Relaxed structures: Fm-3m NaCl(100) on I-42d SiO2(110)

8 cells of NaCl(100) on 5 of SiO2(110), with [010] along [3-3-1]; the film is strained by +3.9% and −1.6% in the plane and −0.2% along its normal. The learned potential PET-MAD placed the film on the substrate, for up to three pairs of terminations. DFT then relaxed up to 6 Å on each side of the interface, with the rest of the substrate held and the rest of the film rigid, and the same atoms of each slab alone.

The interface (56 Cl, 56 Na, 110 O and 55 Si atoms), relaxed in r2SCAN+rVV10:
277
Lattice="4.4754 10.0349 0 -10.3247 5.0174 0 0 0 51.2" pbc="T T F"
O 0.726 2.079 6.71
O -4.574 7.096 6.71
O 0.452 7.096 6.71
O -4.848 12.114 6.71
O 0.177 12.114 6.71
Si -3.119 2.477 7.565
Si -8.419 7.495 7.565
Si -3.394 7.495 7.565
Si 1.631 7.495 7.565
Si -3.669 12.512 7.565
O -7.555 3.944 7.844
O -2.53 3.944 7.844
O -7.83 8.961 7.844
O -2.805 8.961 7.844
O 2.22 8.961 7.844
O -2.291 1.488 8.532
O -7.591 6.505 8.532
O -2.566 6.505 8.532
O 2.459 6.505 8.532
O -2.841 11.522 8.532
Si -7.795 4.988 9.055
Si -2.771 4.988 9.055
Si -8.07 10.005 9.055
Si -3.045 10.005 9.055
Si 1.98 10.005 9.055
O -9.3 4.742 9.586
O -4.275 4.742 9.586
O 0.75 4.742 9.586
O -4.549 9.76 9.586
O 0.476 9.76 9.586
O -6.785 4.736 10.282
O -1.76 4.736 10.282
O -7.06 9.754 10.282
O -2.035 9.754 10.282
O 2.99 9.754 10.282
Si -10.313 5.017 10.808
Si -5.288 5.017 10.808
Si -0.263 5.017 10.808
Si -5.563 10.035 10.808
Si -0.538 10.035 10.808
O 0.188 1.528 11.296
O -5.112 6.546 11.296
O -0.087 6.546 11.296
O -5.386 11.563 11.296
O -0.362 11.563 11.296
O -4.975 4.034 12.047
O 0.05 4.034 12.047
O -5.25 9.051 12.047
O -0.225 9.051 12.047
O -5.524 14.069 12.047
Si -5.162 2.509 12.538
Si -0.137 2.509 12.538
Si -5.437 7.526 12.538
Si -0.412 7.526 12.538
Si -5.712 12.544 12.538
O -1.65 2.238 13.029
O -6.95 7.256 13.029
O -1.925 7.255 13.029
O 3.1 7.255 13.029
O -2.199 12.273 13.029
O -4.162 2.238 13.774
O 0.863 2.238 13.774
O -4.437 7.255 13.774
O 0.588 7.255 13.774
O -4.712 12.273 13.774
Si -2.65 2.509 14.265
Si -7.95 7.526 14.265
Si -2.925 7.526 14.265
Si 2.1 7.526 14.265
Si -3.199 12.544 14.265
O -7.487 4.034 14.756
O -2.462 4.034 14.756
O -7.762 9.051 14.756
O -2.737 9.051 14.756
O 2.288 9.051 14.756
O -2.325 1.525 15.502
O -7.625 6.543 15.502
O -2.6 6.543 15.502
O 2.425 6.542 15.502
O -2.874 11.56 15.502
Si -7.812 5.017 15.993
Si -2.787 5.017 15.993
Si 2.238 5.017 15.993
Si -3.062 10.035 15.993
Si 1.963 10.035 15.993
O -9.325 4.747 16.483
O -4.3 4.747 16.483
O 0.725 4.747 16.483
O -4.574 9.764 16.483
O 0.45 9.764 16.483
O -6.812 4.747 17.229
O -1.787 4.747 17.229
O -7.087 9.764 17.229
O -2.062 9.764 17.229
O 2.963 9.764 17.229
Si 0 0 17.72
Si -5.3 5.017 17.72
Si -0.275 5.017 17.72
Si -5.574 10.035 17.72
Si -0.55 10.035 17.72
O 0.188 1.525 18.211
O -5.112 6.543 18.211
O -0.087 6.542 18.211
O -5.387 11.56 18.211
O -0.362 11.56 18.211
O -4.975 4.034 18.956
O 0.05 4.034 18.956
O -5.25 9.051 18.956
O -0.225 9.051 18.956
O -5.524 14.069 18.956
Si -5.162 2.509 19.447
Si -0.137 2.509 19.447
Si -5.437 7.526 19.447
Si -0.412 7.526 19.447
Si -5.712 12.544 19.447
O -1.669 2.308 19.906
O -6.965 7.247 19.873
O -1.925 7.204 19.907
O 3.112 7.274 19.998
O -2.198 12.321 19.978
O -4.179 2.17 20.668
O 0.851 2.235 20.688
O -4.424 7.27 20.695
O 0.598 7.278 20.694
O -4.716 12.248 20.673
Si -2.684 2.519 21.139
Si -7.946 7.551 21.111
Si -2.885 7.496 21.169
Si -3.226 12.507 21.206
Si 2.107 7.482 21.253
O -2.589 9.012 21.643
O -7.725 9.059 21.604
O -2.67 4.048 21.652
O -7.602 3.981 21.783
O 2.322 8.977 21.84
O -2.261 1.529 22.323
O -7.584 6.555 22.32
O -2.514 6.52 22.411
O -2.946 11.488 22.416
O 2.416 6.46 22.47
Si -2.743 5.011 22.939
Si -7.865 5.094 22.9
Si -8.008 9.933 22.948
Si -3.035 9.945 22.89
Si 1.952 10.097 22.938
O -4.519 9.511 23.298
O 0.428 9.907 23.392
O 0.828 4.613 23.473
O -9.362 5.016 23.491
O -4.208 5.011 23.654
O -1.703 4.504 24.058
O -6.802 4.902 24.127
O -6.951 9.549 24.106
O -5.545 7.27 24.189
O -2.046 9.805 24.171
O 2.951 10.052 24.229
O -0.121 2.326 24.297
Si -5.422 5.71 24.42
Si -0.104 0.741 24.457
Si -0.205 3.969 24.547
Si -5.486 8.907 24.47
Si -0.589 10.524 24.51
O -0.618 12.046 24.769
Na -2.254 13.036 25.794
O -4.978 9.191 25.923
O -0.063 4.345 26.057
Cl -0.079 9.438 26.249
Na -2.377 4.647 26.426
Cl -9.83 5.25 26.378
Cl -5.189 5.302 26.459
Na -2.798 9.38 26.472
Na -6.036 10.976 27.024
Na 0.538 2.751 27.622
Na 0.426 5.943 27.558
Cl -2.382 6.994 27.65
Cl -3.53 11.657 27.61
Cl 2.383 7.656 27.767
Na -5.125 7.87 27.771
Cl -7.542 8.974 27.888
Na 2.004 10.166 27.898
Cl -2.081 2.636 27.989
Cl 0.154 5.435 30.365
Cl -8.822 6.71 30.399
Na -2.355 6.813 30.469
Na 1.456 7.855 30.545
Cl -4.946 8.019 30.467
Cl -1.189 9.324 30.491
Na -3.728 10.629 30.485
Na -1.172 2.994 30.607
Cl -3.623 4.367 30.64
Na -7.565 9.241 30.561
Cl 2.43 10.386 30.603
Na -0.195 11.87 30.621
Na -5.281 14.168 30.628
Na -6.137 5.547 30.692
Cl -6.306 11.664 30.668
Cl -2.691 13.138 30.658
Cl -0.928 2.993 33.349
Na -3.509 4.247 33.349
Cl -6.09 5.502 33.349
Na 0.191 5.502 33.349
Na -8.671 6.756 33.349
Cl -2.39 6.756 33.349
Na -4.971 8.01 33.349
Cl 1.31 8.01 33.349
Cl -7.552 9.265 33.349
Na -1.271 9.265 33.349
Cl -3.852 10.519 33.349
Na 2.429 10.519 33.349
Na -6.434 11.773 33.349
Cl -0.152 11.773 33.349
Na -2.733 13.028 33.349
Cl -5.315 14.282 33.349
Na -0.928 2.993 36.119
Cl -3.509 4.247 36.119
Na -6.09 5.502 36.119
Cl 0.191 5.502 36.119
Cl -8.671 6.756 36.119
Na -2.39 6.756 36.119
Cl -4.971 8.01 36.119
Na 1.31 8.01 36.119
Na -7.552 9.265 36.119
Cl -1.271 9.265 36.119
Na -3.852 10.519 36.119
Cl 2.429 10.519 36.119
Cl -6.434 11.773 36.119
Na -0.152 11.773 36.119
Cl -2.733 13.028 36.119
Na -5.315 14.282 36.119
Cl -0.928 2.993 38.89
Na -3.509 4.247 38.89
Cl -6.09 5.502 38.89
Na 0.191 5.502 38.89
Na -8.671 6.756 38.89
Cl -2.39 6.756 38.89
Na -4.971 8.01 38.89
Cl 1.31 8.01 38.89
Cl -7.552 9.265 38.89
Na -1.271 9.265 38.89
Cl -3.852 10.519 38.89
Na 2.429 10.519 38.89
Na -6.434 11.773 38.89
Cl -0.152 11.773 38.89
Na -2.733 13.028 38.89
Cl -5.315 14.282 38.89
Cl -3.508 4.248 41.649
Cl 0.193 5.502 41.649
Cl -8.67 6.757 41.649
Cl -4.97 8.011 41.649
Cl -1.27 9.265 41.649
Cl 2.43 10.52 41.649
Cl -6.432 11.774 41.649
Cl -2.732 13.028 41.649
Na -0.914 2.996 41.678
Na -6.076 5.505 41.678
Na -2.376 6.759 41.678
Na 1.324 8.014 41.678
Na -7.538 9.268 41.678
Na -3.838 10.522 41.678
Na -0.138 11.777 41.678
Na -5.301 14.285 41.678
Na -3.502 4.245 44.377
Na 0.198 5.499 44.377
Na -8.665 6.754 44.377
Na -4.965 8.008 44.377
Na -1.265 9.262 44.377
Na 2.435 10.517 44.377
Na -6.427 11.771 44.377
Na -2.727 13.026 44.377
Cl -0.923 2.99 44.483
Cl -6.085 5.498 44.483
Cl -2.385 6.753 44.483
Cl 1.315 8.007 44.483
Cl -7.548 9.261 44.483
Cl -3.848 10.516 44.483
Cl -0.148 11.77 44.483
Cl -5.31 14.279 44.483

The strained slab of Fm-3m NaCl(100) alone (56 Cl and 56 Na atoms), relaxed in r2SCAN+rVV10:
112
Lattice="4.4754 10.0349 0 -10.3247 5.0174 0 0 0 30.24" pbc="T T F"
Cl -0.904 3.033 6.758
Cl -6.062 5.544 6.761
Cl -2.361 6.797 6.761
Cl 1.336 8.054 6.764
Cl -7.53 9.306 6.758
Cl -3.826 10.558 6.761
Cl -0.128 11.815 6.764
Cl -5.284 14.321 6.76
Na -3.482 4.288 6.868
Na 0.219 5.538 6.863
Na -8.642 6.796 6.868
Na -4.94 8.05 6.865
Na -1.244 9.308 6.867
Na 2.451 10.562 6.864
Na -6.403 11.814 6.867
Na -2.711 13.076 6.868
Na -0.898 3.028 9.553
Cl -3.487 4.288 9.592
Na -6.061 5.539 9.559
Cl 0.212 5.542 9.588
Cl -8.65 6.797 9.59
Na -2.359 6.792 9.552
Cl -4.95 8.051 9.588
Na 1.333 8.05 9.554
Na -7.521 9.305 9.551
Cl -1.25 9.306 9.591
Na -3.824 10.556 9.556
Cl 2.451 10.559 9.588
Cl -6.41 11.813 9.589
Na -0.127 11.811 9.558
Cl -2.709 13.068 9.59
Na -5.289 14.319 9.555
Cl -0.909 3.037 12.348
Na -3.49 4.291 12.348
Cl -6.071 5.545 12.348
Na 0.21 5.545 12.348
Na -8.652 6.8 12.348
Cl -2.371 6.8 12.348
Na -4.952 8.054 12.348
Cl 1.329 8.054 12.348
Cl -7.533 9.309 12.348
Na -1.252 9.309 12.348
Cl -3.833 10.563 12.348
Na 2.448 10.563 12.348
Na -6.415 11.817 12.348
Cl -0.133 11.817 12.348
Na -2.715 13.072 12.348
Cl -5.296 14.326 12.348
Na -0.909 3.037 15.119
Cl -3.49 4.291 15.119
Na -6.071 5.545 15.119
Cl 0.21 5.545 15.119
Cl -8.652 6.8 15.119
Na -2.371 6.8 15.119
Cl -4.952 8.054 15.119
Na 1.329 8.054 15.119
Na -7.533 9.309 15.119
Cl -1.252 9.309 15.119
Na -3.833 10.563 15.119
Cl 2.448 10.563 15.119
Cl -6.415 11.817 15.119
Na -0.133 11.817 15.119
Cl -2.715 13.072 15.119
Na -5.296 14.326 15.119
Cl -0.909 3.037 17.89
Na -3.49 4.291 17.89
Cl -6.071 5.545 17.89
Na 0.21 5.545 17.89
Na -8.652 6.8 17.89
Cl -2.371 6.8 17.89
Na -4.952 8.054 17.89
Cl 1.329 8.054 17.89
Cl -7.533 9.309 17.89
Na -1.252 9.309 17.89
Cl -3.833 10.563 17.89
Na 2.448 10.563 17.89
Na -6.415 11.817 17.89
Cl -0.133 11.817 17.89
Na -2.715 13.072 17.89
Cl -5.296 14.326 17.89
Cl -3.489 4.292 20.649
Cl 0.211 5.546 20.649
Cl -8.651 6.801 20.649
Cl -4.951 8.055 20.649
Cl -1.251 9.309 20.649
Cl 2.449 10.564 20.649
Cl -6.413 11.818 20.649
Cl -2.713 13.072 20.649
Na -0.895 3.04 20.678
Na -6.057 5.549 20.678
Na -2.357 6.803 20.678
Na 1.343 8.057 20.678
Na -7.519 9.312 20.678
Na -3.819 10.566 20.678
Na -0.119 11.821 20.678
Na -5.282 14.329 20.678
Na -3.483 4.289 23.377
Na 0.217 5.543 23.377
Na -8.646 6.798 23.377
Na -4.946 8.052 23.377
Na -1.246 9.306 23.377
Na 2.454 10.561 23.377
Na -6.408 11.815 23.377
Na -2.708 13.069 23.377
Cl -0.904 3.034 23.483
Cl -6.066 5.542 23.483
Cl -2.366 6.797 23.483
Cl 1.334 8.051 23.483
Cl -7.529 9.305 23.483
Cl -3.829 10.56 23.483
Cl -0.129 11.814 23.483
Cl -5.291 14.323 23.483
